Relaxed surfaces of Ba6Zn7F26 (C2/m)

Miller indices refer to the conventional cell with roughly a = 19.5 Å, b = 6.0 Å, c = 12.2 Å, beta = 128.9°. A slab's termination, or an adsorbate's site, needn't be the most stable one. Unless it was free, the lattice is the bulk crystal's, which may come from another functional.

A (110) slab (12 Ba, 52 F and 14 Zn atoms), relaxed in r2SCAN+rVV10 with the first 28 atoms held:
78
Lattice="10.0306 0 0 -2.7434 9.8102 0 0 0 26.6331" pbc="T T F"
F 7.781 5.06 11.353
F -0.016 7.474 11.492
F 1.457 0.426 11.911
Zn 2.808 9.539 11.899
F 3.389 3.425 12.048
F 5.058 5.673 12.007
F 7.076 7.988 11.952
Zn -0.705 4.123 12.06
F 2.119 6.188 12.466
F 4.352 8.601 12.605
Ba 8.992 0.612 12.777
F 0.636 2.891 12.771
Zn 3.584 5.05 13.195
F 5.997 1.295 13.253
F 8.016 3.198 13.444
Zn 0.606 7.162 13.392
F 1.636 8.892 13.38
F -0.462 5.459 13.523
Ba 2.952 1.389 13.853
Ba 6.91 6.331 13.944
F 5.345 3.931 14.012
F -0.952 8.131 14.206
F 2.588 4.02 14.588
F 4.234 6.285 14.618
Zn 6.574 2.567 14.719
F 6.171 8.661 14.821
F 0.53 1.115 14.85
F 1.326 6.814 15.233
F 1.019 4.968 7.165
F 3.356 7.631 7.684
Zn 2.235 6.141 7.852
F -0.176 2.526 8.502
F 7.109 2.565 8.482
Ba 8.593 4.979 8.628
Ba 1.866 9.793 8.644
F 0.763 7.141 8.803
F 4.064 2.414 8.94
F 6.065 5.163 9.076
Zn 8.418 1.455 9.273
F 7.863 7.345 9.345
F -0.545 9.762 9.318
F 2.929 5.479 9.582
F 6.652 9.771 9.956
Ba 1.845 2.442 10.142
Ba 5.272 7.339 10.083
F 6.767 0.526 10.243
F 0.437 4.761 10.508
F 2.629 8.106 10.492
Zn 1.474 6.478 10.587
Zn -1.514 8.645 10.645
F 8.612 2.56 10.919
Ba 5.769 3.282 10.854
F 4.201 0.893 11.166
F 7.824 1.181 15.296
Ba 0.144 3.6 15.511
Ba 3.569 8.675 15.478
F 5.134 1.834 15.837
F 0.757 9.491 15.914
Zn -0.583 8.067 16.139
F -1.136 6.036 16.215
Zn 9.457 0.179 16.304
F 7.252 3.72 16.279
F 2.526 2.167 16.554
Ba 4.132 4.449 16.628
F 6.118 6.204 16.612
F -2.024 8.82 17.089
Zn 3.885 1.102 17.333
F 9.494 1.911 17.338
Zn 1.521 6.553 17.322
F 1.539 4.687 17.399
F 3.358 6.844 17.37
F 5.203 9.401 17.419
Zn 7.567 5.411 17.459
F 0.19 7.634 17.942
F 2.522 9.79 17.951
Ba 7.152 1.795 18.342
F 4.672 2.624 18.406
F 7.66 4.367 18.948

A (11-2) slab (18 Ba, 78 F and 21 Zn atoms), relaxed in r2SCAN+rVV10 with the first 39 atoms held:
117
Lattice="10.0306 0 0 0.713 13.1376 0 0 0 27.725" pbc="T T F"
F 4.981 2.066 11.992
F 0.697 10.806 12.084
F 3.278 12.089 12.109
Ba 1.937 1.616 12.402
Ba 4.87 4.866 12.473
Ba 7.623 8.13 12.482
Zn 9.262 12.041 12.632
F 9.545 0.634 12.723
F 4.947 7.542 12.815
F 7.789 10.706 12.767
Zn 1.319 9.048 12.872
F 6.788 0.202 13.114
F 9.651 3.348 13.058
F 2.374 4.245 13.105
F 9.482 6.213 13.416
F 2.039 7.321 13.596
F 5.065 10.499 13.639
F 7.001 2.955 13.685
Zn 8.31 4.62 13.694
Zn 5.559 1.544 13.863
F 4.117 0.132 14.04
Zn 3.521 11.605 14.031
F 6.766 5.727 14.086
F 9.791 8.904 14.129
F 2.349 10.012 14.309
F 4.33 2.886 14.611
F 9.457 11.98 14.62
F 2.18 12.878 14.667
Zn 0.482 7.177 14.853
F 6.884 8.683 14.91
F 1.572 2.454 15.002
F 4.042 5.519 14.958
Zn 2.568 4.185 15.093
Ba 4.208 8.095 15.243
Ba 9.181 1.471 15.324
Ba 6.961 11.359 15.252
F 8.553 4.136 15.616
F 1.103 5.419 15.641
F 6.137 1.022 15.733
F 1.288 1.154 7.687
F 4.241 2.951 8.057
F 6.312 5.99 8.052
F 9.049 9.273 8.097
F 1.353 4.127 8.167
Zn 0.181 2.74 8.548
Ba 3.6 5.366 8.541
Ba 6.557 8.572 8.476
Ba 9.291 11.995 8.527
F 8.785 1.468 8.58
Zn 2.192 0.135 8.917
F 6.966 11.099 8.855
F 1.257 6.839 9.037
F 4.133 8.011 9.002
F 8.799 4.197 9.282
F 3.638 11.534 9.313
Zn 10.199 8.334 9.377
F 1.055 10.129 9.391
F 6.023 0.972 9.729
Zn 7.308 5.409 9.663
Zn 4.669 2.382 9.819
F 8.448 7.192 9.773
F 6.006 3.903 10.127
F 1.374 12.766 10.06
F 3.341 0.885 10.226
F 0.528 2.59 10.503
F 3.249 3.663 10.568
F 5.979 6.658 10.608
Zn 2.218 11.03 10.721
F 5.835 9.357 10.837
F 8.617 12.488 10.83
F 3.196 6.334 11.002
Zn 4.291 7.998 10.99
Ba 7.946 2.133 11.124
Ba 5.916 11.997 11.146
Ba 0.759 5.281 11.205
F 10.259 8.147 11.401
F 2.877 9.323 11.526
F 7.92 4.98 11.655
F 3.911 11.245 16.07
F 8.953 6.902 16.199
F 1.572 8.078 16.324
Ba 1.042 10.944 16.52
Ba 3.172 0.954 16.601
Ba 5.915 4.228 16.579
Zn 7.54 8.227 16.735
F 8.635 9.891 16.723
F 3.214 3.737 16.895
F 5.996 6.868 16.888
Zn 9.613 5.195 17.004
F 5.852 9.567 17.117
F 0.559 0.497 17.222
F 8.582 12.562 17.157
F 7.777 2.202 17.5
F 5.825 12.322 17.598
F 0.427 3.459 17.665
Zn 6.449 0.705 17.906
F 5.095 2.115 17.997
F 3.383 9.033 17.952
Zn 4.523 10.816 18.062
F 0.745 6.096 18.334
Zn 1.632 7.891 18.348
F 8.193 4.691 18.412
F 3.032 12.028 18.443
F 7.698 8.214 18.723
F 0.543 9.387 18.688
Zn 8.926 2.952 18.808
F 4.865 5.127 18.87
F 2.333 1.619 19.145
Zn 0.906 0.347 19.177
Ba 2.54 4.231 19.198
Ba 5.274 7.653 19.249
Ba 8.231 10.859 19.184
F 2.782 6.952 19.628
F 10.478 12.098 19.558
F 6.877 0.137 19.668
F 5.519 10.235 19.673
F 9.83 1.934 20.038

A (001) slab (24 Ba, 104 F and 28 Zn atoms), relaxed in r2SCAN+rVV10 with the first 82 atoms held:
156
Lattice="10.0306 0 0 3.4564 11.2575 0 0 0 34.9033" pbc="T T F"
Zn 4.062 0.244 12.676
Zn 4.953 3.147 12.676
Zn 5.79 5.873 12.676
Zn 6.681 8.776 12.676
F 3.44 2.023 13.413
F 4.232 4.86 13.434
F 5.168 7.652 13.413
F 5.961 10.489 13.434
Ba 8.68 3.494 13.611
Ba 10.408 9.123 13.611
F 0.501 1.458 13.809
F 1.325 4.14 13.809
F 2.23 7.087 13.809
F 3.053 9.769 13.809
F 7.809 0.682 14.257
F 9.537 6.311 14.257
F 6.021 2.886 14.363
F 6.82 5.49 14.363
F 7.749 8.515 14.363
F 8.549 11.119 14.363
Zn 1.975 2.473 14.687
Zn 3.704 8.102 14.687
Zn 6.264 1.156 15.331
Zn 7.992 6.785 15.331
Ba 9.705 0.1 15.991
F 2.17 0.986 16.008
F 10.245 3.014 15.962
F 2.971 3.595 16.008
Ba 11.433 5.729 15.991
F 3.898 6.614 16.008
F 11.973 8.643 15.962
F 4.699 9.224 16.008
F 7.573 2.293 16.547
Ba 5.393 4.503 16.501
F 8.438 5.11 16.547
F 9.301 7.922 16.547
Ba 7.121 10.132 16.501
F 10.166 10.738 16.547
F 4.923 1.568 16.692
F 6.651 7.197 16.692
Zn 9.015 3.391 17.452
Zn 10.744 9.02 17.452
F 3.077 5.215 18.211
F 4.805 10.843 18.211
F 9.593 1.673 18.356
Ba 2.607 2.279 18.402
F 10.458 4.489 18.356
F 11.321 7.302 18.356
Ba 4.335 7.908 18.402
F 12.186 10.118 18.356
F 4.102 0.168 18.896
Ba 6.598 1.054 18.913
F 5.029 3.188 18.896
F 7.786 3.769 18.941
F 5.83 5.797 18.896
Ba 8.326 6.683 18.913
F 6.757 8.816 18.896
F 9.514 9.398 18.941
Zn 1.736 5.626 19.573
Zn 3.464 11.255 19.573
Zn 6.025 4.31 20.217
Zn 7.753 9.938 20.217
F 1.18 1.293 20.54
F 1.979 3.897 20.54
F 2.908 6.921 20.54
F 3.707 9.525 20.54
F 8.494 0.472 20.646
F 10.222 6.101 20.646
F 6.675 2.643 21.094
F 7.499 5.324 21.094
F 8.404 8.271 21.094
F 9.227 10.953 21.094
Ba 9.351 3.288 21.293
Ba 11.079 8.917 21.293
F 3.768 1.923 21.47
F 4.56 4.759 21.491
F 5.496 7.552 21.47
F 6.288 10.388 21.491
Zn 2.21 0.91 22.228
Zn 3.047 3.636 22.228
Zn 3.938 6.538 22.228
Zn 4.775 9.264 22.228
F 12.438 9.714 7.305
F 5.109 9.022 8.329
Zn 3.634 10.56 8.401
F 1.59 0.578 8.711
F 4.131 1.798 8.868
F 2.051 3.802 8.977
Ba 10.959 8.52 9.116
Ba 5.181 4.219 9.168
Ba 7.29 10.38 9.183
F 9.763 10.847 9.184
F 9.064 0.651 9.328
F 6.927 2.436 9.262
F 10.223 5.968 9.341
F 3.047 6.791 9.28
Ba 9.355 3.399 9.368
F 7.487 5.32 9.366
F 8.372 8.088 9.353
Zn 2.547 2.19 9.917
Zn 4.511 7.91 9.854
F 3.19 9.381 10.084
Zn 7.127 0.85 10.468
Zn 8.662 6.511 10.524
F 4.873 6.28 10.93
F 5.66 9.072 10.977
F 2.874 0.573 11.088
F 1.033 2.572 11.118
F 3.736 3.496 11.11
F 8.4 1.977 11.541
F 10.305 7.553 11.491
F 11.148 10.488 11.501
F 9.329 4.873 11.553
Ba 1.934 5.433 11.624
Ba 0.261 0.03 11.795
F 5.537 1.359 11.794
F 6.424 4.166 11.836
F 8.202 9.817 11.853
F 7.362 6.988 11.984
F 2.366 5.424 22.92
Ba 6.011 1.124 23.109
F 1.526 2.594 23.05
F 3.304 8.245 23.068
F 4.192 11.053 23.109
Ba 7.794 6.979 23.28
F 10.429 7.538 23.35
F 8.611 1.923 23.402
F 9.453 4.859 23.412
F 11.359 10.434 23.362
F 3.398 0.581 23.815
F 5.992 8.915 23.794
F 8.695 9.84 23.785
F 4.069 3.34 23.926
F 4.856 6.131 23.973
Zn 9.175 0.304 24.436
Zn 11.097 5.9 24.38
F 6.538 3.031 24.82
Zn 5.218 4.501 25.05
Zn 7.182 10.221 24.986
F 2.242 7.092 25.537
Ba 10.404 9.013 25.535
F 7.238 0.503 25.575
F 1.356 4.324 25.55
F 6.681 5.621 25.623
F 9.536 6.443 25.562
F 12.832 9.975 25.641
F 9.996 1.565 25.72
Ba 2.438 2.032 25.72
Ba 4.547 8.192 25.735
Ba 8.8 3.891 25.787
F 7.677 8.61 25.927
F 5.597 10.614 26.036
F 4.682 0.576 26.193
Zn 6.094 1.852 26.502
F 4.619 3.39 26.574
F 7.321 2.698 27.598

A (10-1) slab (12 Ba, 52 F and 14 Zn atoms), relaxed in r2SCAN+rVV10 with the first 28 atoms held:
78
Lattice="5.8881 0 0 0 14.9915 0 0 0 30.1289" pbc="T T F"
F 0 12.841 12.338
F 1.365 3.601 13.287
F 4.523 3.601 13.287
F 1.473 0.028 13.38
F 4.415 0.028 13.38
F 1.403 10.906 13.532
F 4.485 10.906 13.532
F 1.582 7.056 14.009
F 4.306 7.056 14.009
F 2.944 1.909 14.747
F 2.944 13.022 14.7
Ba 2.944 9.357 14.935
Zn 2.944 14.951 14.902
Ba 2.944 4.865 14.973
Ba 0 2.105 15.156
Zn 0 7.01 15.227
Ba 0 12.604 15.194
F 0 5.061 15.382
F 0 8.939 15.429
F 1.362 14.905 16.119
F 4.526 14.905 16.119
F 1.541 11.056 16.597
F 4.347 11.056 16.597
F 1.471 6.942 16.749
F 4.417 6.942 16.749
F 1.579 3.369 16.842
F 4.309 3.369 16.842
F 2.944 9.12 17.791
F 1.283 14.681 7.888
F 4.605 14.681 7.888
Zn 2.944 14.646 8.854
Ba 0 1.735 9.057
Ba 0 12.682 9.135
F 2.944 1.557 9.221
F 2.944 12.75 9.21
F 1.342 3.555 10.447
F 4.547 3.555 10.447
F 1.414 14.602 10.611
F 4.474 14.602 10.611
F 1.312 11.034 10.714
F 4.576 11.034 10.714
F 2.944 6.079 11.572
F 0 1.714 11.777
Ba 2.944 2.028 11.838
Zn 0 3.934 11.818
F 0 6.002 11.751
F 0 8.565 11.902
Zn 1.511 7.278 12.048
Zn 4.377 7.278 12.048
Ba 2.944 12.546 12.001
Zn 0 10.633 12.116
Zn 0 14.777 12.067
F 2.944 8.635 12.155
Zn 2.944 11.328 18.012
F 0 13.327 17.974
Zn 2.944 7.184 18.062
Ba 0 9.416 18.128
Zn 1.433 14.684 18.081
Zn 4.455 14.684 18.081
F 2.944 13.396 18.227
Zn 2.944 3.035 18.311
Ba 0 4.941 18.291
F 2.944 0.968 18.378
F 2.944 5.255 18.352
F 0 0.89 18.557
F 1.632 10.928 19.414
F 4.256 10.928 19.414
F 1.53 7.359 19.518
F 4.358 7.359 19.518
F 1.602 3.415 19.682
F 4.286 3.415 19.682
F 0 5.413 20.908
F 0 9.211 20.919
Ba 2.944 9.28 20.994
Ba 2.944 5.235 21.072
Zn 0 7.315 21.275
F 1.661 7.28 22.241
F 4.227 7.28 22.241

A (51-4) slab (24 Ba, 104 F and 28 Zn atoms), relaxed in r2SCAN+rVV10 with the first 58 atoms held:
156
Lattice="13.157 0 0 4.7082 15.4028 0 0 0 26.3975" pbc="T T F"
F 4.762 7.399 11.244
F 10.214 11.087 11.29
Zn 13.059 1.838 11.355
F 12.969 11.627 11.425
Zn 16.931 13.682 11.379
Ba 5.672 0.724 11.499
F 12.83 3.817 11.597
F 2.727 4.502 11.748
Ba 7.988 8.2 11.735
F 7.753 15.319 11.661
F 15.729 11.876 11.942
F 10.569 8.33 11.99
Zn 14.456 10.377 11.999
F 5.186 12.425 12.008
F 13.183 8.878 12.056
F 8.32 0.849 12.251
F 8.003 5.436 12.337
Ba 7.767 12.554 12.263
F 11.374 1.534 12.401
Ba 5.375 4.627 12.5
Zn 11.145 3.513 12.644
Zn 11.981 7.072 12.619
F 15.944 9.128 12.574
F 5.541 9.667 12.708
F 10.994 13.355 12.755
F 10.828 5.485 12.968
Ba 13.783 13.833 13.021
F 0.92 1.775 13.091
F 3.772 2.24 13.222
F 13.763 6.358 13.175
Zn 4.52 8.102 13.227
F 16.46 14.073 13.276
Zn 2.574 0.709 13.432
F 3.322 6.571 13.437
F 8.499 10.141 13.384
F 6.488 2.453 13.484
F 6.174 7.036 13.568
Ba 11.176 10.38 13.638
F 9.424 3.325 13.691
F 13.966 10.858 13.905
Zn 8.27 1.738 14.04
Zn 9.107 5.297 14.016
F 6.261 14.546 13.951
F 9.016 15.086 14.086
Ba 1.719 4.183 14.16
F 12.249 3.375 14.322
F 8.878 7.276 14.258
F 11.931 7.961 14.409
Ba 4.035 11.659 14.396
F 11.777 15.335 14.603
F 9.683 0.481 14.669
F 6.616 11.789 14.651
F 9.23 12.337 14.717
Zn 10.504 13.836 14.66
Ba 12.264 0.61 14.924
F 4.368 4.308 14.912
F 4.05 8.895 14.998
F 7.421 4.993 15.062
F 15.114 10.823 7.334
F 11.43 6.92 7.964
F 8.752 11.818 8.035
F 5.981 10.869 8.128
F 3.448 3.079 8.157
Zn 15.225 9.239 8.236
F 15.211 15.046 8.162
F 0.827 0.014 8.278
Ba 5.905 3.399 8.485
F 8.703 3.729 8.683
Zn 7.638 10.274 8.706
F 8.408 15.361 8.715
F 13.947 8.016 8.756
F 3.66 8.322 8.826
Zn 8.507 13.478 8.782
Zn 16.953 15.201 8.902
F 11.943 11.586 8.975
Ba 14.281 12.68 9
F 6.755 1.142 9.143
F 8.997 9.078 9.124
Ba 11.73 4.844 9.153
F 4.033 5.513 9.318
F 14.369 4.794 9.41
Zn 5.217 6.998 9.385
F 6.387 8.477 9.359
F 16.936 13.141 9.444
Ba 11.461 8.854 9.5
F 11.923 1.689 9.591
Zn 2.064 0.1 9.831
Zn 2.739 3.648 9.844
F 6.661 5.666 9.783
Ba 9.209 1.362 9.917
F 6.881 13.455 9.865
F 15.083 10.221 10.024
F 9.57 6.288 10.194
F 1.642 1.981 10.319
Ba 4.702 10.486 10.305
Zn 8.444 4.761 10.441
F 9.682 13.633 10.354
F 12.495 14.102 10.423
F 4.531 2.894 10.58
Zn 11.3 12.522 10.627
F 7.296 10.648 10.655
F 12.466 6.667 10.753
F 15.202 14.51 10.83
F 7.211 3.234 10.863
F 10.113 3.614 10.943
Ba 15.108 6.828 10.911
F 4.884 15.255 10.884
Ba 14.568 8.16 15.023
F 12.005 12.513 15.1
F 2.38 1.768 15.265
Zn 8.016 10.602 15.299
Zn 7.2 6.933 15.404
F 14.77 13.179 15.364
Ba 5.125 1.864 15.718
F 10.188 5.051 15.651
F 6.945 8.944 15.775
F 7.749 2.108 15.913
F 12.999 5.909 15.911
F 9.774 9.787 15.882
Zn 13.719 11.687 16.007
F 4.48 13.551 16.02
F 15.318 10.554 16.141
Zn 11.822 3.984 16.233
F 12.489 10.137 16.227
F 2.66 6.061 16.313
F 5.428 6.826 16.42
F 10.742 2.377 16.527
Ba 7.095 13.94 16.495
Ba 10.74 7.413 16.629
F 10.148 14.133 16.623
Zn 4.337 5.128 16.677
Zn 5.202 8.824 16.661
F 13.69 3.441 16.776
F 4.723 10.722 16.818
F 0.709 0.62 17.059
F 8.283 6.676 17.057
F 8.128 11.559 17.07
Ba 13.573 15.289 17.115
Zn 1.961 2.061 17.2
F 5.802 4.063 17.311
Ba 10.655 11.726 17.383
F 3.457 0.835 17.51
F 3.033 3.704 17.54
Ba 8.499 3.959 17.484
F 13.017 12.676 17.599
F 14.96 8.418 17.665
F 15.859 14.66 17.827
F 11.453 4.91 17.941
Zn 16.144 9.965 17.882
Zn 17.079 13.223 17.917
Ba 14.002 5.893 18.221
F 4.371 8.668 18.379
F 12.299 7.609 18.515
F 5.683 13.293 18.517
F 8.281 1.756 18.604
F 16.035 11.721 18.606

A (310) slab (18 Ba, 78 F and 21 Zn atoms), relaxed in r2SCAN+rVV10 with the first 48 atoms held:
117
Lattice="12.2206 0 0 -5.9812 11.5834 0 0 0 28.7361" pbc="T T F"
F -0.28 7.283 12.114
F 1.874 5.462 12.155
F -0.009 3.268 12.296
Zn -0.129 5.288 12.262
F 7.347 5.082 12.431
F -2.132 5.21 12.452
F 3.261 3.022 12.586
Zn -0.21 10.771 12.554
Ba 5.853 2.718 12.943
F 8.681 2.729 12.931
F 7.192 0.446 13.18
F 4.393 0.465 13.217
F 1.331 0.701 13.152
F 10.751 0.72 13.189
Zn 5.981 6.375 13.184
F 3.281 10.021 13.438
Ba 6.109 10.031 13.426
Zn -0.048 1.979 13.815
F -3.519 9.728 13.783
F 1.874 7.539 13.917
F 4.615 7.667 13.938
Zn -0.129 7.462 14.107
F -0.25 9.482 14.073
F -2.132 7.287 14.214
F 0.022 5.466 14.255
F 7.347 7.329 14.337
F 5.619 5.123 14.659
Ba 2.76 5.002 14.802
Zn 3.092 8.762 14.922
F 1.331 2.84 14.967
F 10.751 2.801 14.955
Ba 9.087 4.842 14.991
Ba 8.856 0.813 15.188
F 4.393 2.815 15.211
F 7.192 2.854 15.224
Zn -3.35 8.477 15.257
Ba 2.963 0.654 15.376
F 0.104 0.532 15.519
F 4.615 9.91 15.842
F 5.701 0.189 15.923
F 1.874 9.952 15.964
F -0.009 7.757 16.105
Zn -0.129 9.777 16.072
F -4.873 9.572 16.241
F -2.132 9.7 16.261
Zn 5.771 3.677 16.364
F 3.261 7.511 16.395
F -3.539 7.218 16.741
F 6.096 3.354 8.122
F 7.617 0.69 9.026
F 7.559 7.962 9.332
Zn 6.266 1.976 9.373
Ba 6.045 5.523 9.488
F 4.781 7.916 9.452
F 3.327 5.738 9.808
F 1.912 3.005 10.052
F 8.613 5.522 10.131
Zn 6.183 9.015 10.154
F 0.136 1.037 10.291
Zn -0.093 2.924 10.289
F -0.241 4.867 10.319
F 10.139 2.759 10.39
F 4.791 3.378 10.449
F 7.386 2.953 10.705
F 5.483 0.87 10.817
Ba 2.775 0.667 11.021
Zn 3.083 4.258 11.014
Ba 9.006 0.464 11.115
F -4.658 10.037 11.12
F 4.724 9.951 11.125
Zn 8.941 4.018 11.329
Ba 2.806 7.851 11.271
Ba -2.964 7.766 11.387
F 1.268 9.948 11.475
F -1.681 9.98 11.478
F 6.437 7.74 11.835
F 4.513 5.55 12.209
Ba 5.855 7.219 16.577
F 4.381 4.964 17.037
F 7.164 4.962 16.969
Zn 5.959 10.864 16.953
Ba -0.157 2.817 17.201
F -1.427 5.183 17.22
F 1.229 5.141 17.257
F 9.252 2.972 17.471
F 10.459 0.512 17.564
Zn -0.126 6.601 17.721
Zn 5.81 0.444 17.932
F 7.766 0.507 17.868
F 5.603 2.494 17.918
F 3.769 0.282 18.039
F -0.048 9.995 18.109
F 1.007 0.125 18.19
F 5.501 9.599 18.446
F 2.243 2.743 18.464
Ba 2.727 9.462 18.504
Ba -3.099 9.342 18.647
Zn 9.186 1.569 18.888
Ba 8.728 5.168 18.91
F -1.604 7.199 18.941
F 1.32 7.236 18.911
F 7.259 7.327 19.011
Ba 3.073 5.176 19.118
F 4.422 7.306 19.072
Zn 3.3 1.497 19.538
F 10.942 2.335 19.621
F 6.117 4.789 19.792
F 5.458 0.964 19.904
Zn 5.988 2.893 19.883
F 7.939 2.74 19.973
Zn 5.881 8.266 20
F 3.36 11.555 20.01
F 4.062 3.088 20.459
Ba 5.931 11.572 20.47
F -4.824 9.401 20.592
F 2.242 0.5 20.711
F 4.672 9.264 21.05
